Relaxed structures: ZrNbSe4

In ZrNbSe4, every Zr atom was replaced by Ti, Hf or Pt. Each began in the structure of ZrNbSe4, and the atoms and the lattice relaxed within its symmetry.

ZrNbSe4 (P2/m), relaxed in HSE06+D3(BJ) (our DFT code):
{"group": "P2/m", "cell": {"a": 5.932, "b": 3.536, "c": 6.155, "beta": 90.03}, "sites": [["Nb", "1f", 0, 0.5, 0.5], ["Se", "2m", 0.2724, 0, 0.3407], ["Se", "2n", 0.2765, 0.5, 0.8249], ["Zr", "1a", 0, 0, 0]]}

ZrNbSe4 (P2/m), relaxed in vdW-DF-cx (SIESTA):
{"group": "P2/m", "cell": {"a": 6.121, "b": 3.586, "c": 6.235, "beta": 90.05}, "sites": [["Nb", "1f", 0, 0.5, 0.5], ["Se", "2m", 0.2676, 0, 0.3403], ["Se", "2n", 0.2708, 0.5, 0.8259], ["Zr", "1a", 0, 0, 0]]}

TiNbSe4 (P2/m), relaxed in rVV10 (our DFT code):
{"group": "P2/m", "cell": {"a": 6.155, "b": 3.548, "c": 6.208, "beta": 90.01}, "sites": [["Nb", "1e", 0.5, 0.5, 0], ["Se", "2m", 0.3285, 0, 0.736], ["Se", "2n", 0.1624, 0.5, 0.2574], ["Ti", "1a", 0, 0, 0]]}

TiNbSe4 (P2/m), relaxed in HSE06+D3(BJ) (our DFT code):
{"group": "P2/m", "cell": {"a": 5.889, "b": 3.425, "c": 5.937, "beta": 90.08}, "sites": [["Nb", "1f", 0, 0.5, 0.5], ["Se", "2m", 0.2744, 0, 0.6721], ["Se", "2n", 0.2678, 0.5, 0.1622], ["Ti", "1a", 0, 0, 0]]}

HfNbSe4 (P2/m), relaxed in rVV10 (our DFT code):
{"group": "P2/m", "cell": {"a": 6.228, "b": 3.65, "c": 6.351, "beta": 90.05}, "sites": [["Hf", "1a", 0, 0, 0], ["Nb", "1f", 0, 0.5, 0.5], ["Se", "2m", 0.262, 0, 0.3379], ["Se", "2n", 0.2638, 0.5, 0.8281]]}

HfNbSe4 (P2/m), relaxed in HSE06+D3(BJ) (our DFT code):
{"group": "P2/m", "cell": {"a": 5.949, "b": 3.532, "c": 6.147, "beta": 90.06}, "sites": [["Hf", "1a", 0, 0, 0], ["Nb", "1f", 0, 0.5, 0.5], ["Se", "2m", 0.271, 0, 0.6614], ["Se", "2n", 0.2739, 0.5, 0.1736]]}

PtNbSe4 (P2/m), unstable to distortion according to a learned potential, relaxed in HSE06+D3(BJ) (our DFT code):
{"group": "P2/m", "cell": {"a": 5.648, "b": 3.59, "c": 6.13, "beta": 90.86}, "sites": [["Nb", "1f", 0, 0.5, 0.5], ["Pt", "1a", 0, 0, 0], ["Se", "2m", 0.2726, 0, 0.6763], ["Se", "2n", 0.2566, 0.5, 0.1635]]}

PtNbSe4 (P2/m), unstable to distortion according to a learned potential, relaxed in vdW-DF-cx (SIESTA):
{"group": "P2/m", "cell": {"a": 5.821, "b": 3.633, "c": 6.208, "beta": 90.83}, "sites": [["Nb", "1f", 0, 0.5, 0.5], ["Pt", "1a", 0, 0, 0], ["Se", "2m", 0.2695, 0, 0.6744], ["Se", "2n", 0.2563, 0.5, 0.165]]}

PtNbSe4 (P2/m), held on the lattice of ZrNbSe4, relaxed in r2SCAN+D3(BJ) (our DFT code):
{"group": "P2/m", "cell": {"a": 6.185, "b": 3.617, "c": 6.298, "beta": 90.14}, "sites": [["Nb", "1f", 0, 0.5, 0.5], ["Pt", "1a", 0, 0, 0], ["Se", "2m", 0.2474, 0, 0.3252], ["Se", "2n", 0.2353, 0.5, 0.8397]]}

PtNbSe4 (P2/m), held on the lattice of ZrNbSe4, relaxed in rVV10 (our DFT code):
{"group": "P2/m", "cell": {"a": 6.221, "b": 3.661, "c": 6.367, "beta": 90.07}, "sites": [["Nb", "1f", 0, 0.5, 0.5], ["Pt", "1a", 0, 0, 0], ["Se", "2m", 0.2531, 0, 0.3275], ["Se", "2n", 0.2416, 0.5, 0.8372]]}

PtNbSe4 (P2/m), held on the lattice of ZrNbSe4, relaxed in HSE06+D3(BJ) (our DFT code):
{"group": "P2/m", "cell": {"a": 5.932, "b": 3.536, "c": 6.155, "beta": 90.0}, "sites": [["Nb", "1f", 0, 0.5, 0.5], ["Pt", "1a", 0, 0, 0], ["Se", "2m", 0.2618, 0, 0.3247], ["Se", "2n", 0.2487, 0.5, 0.8382]]}
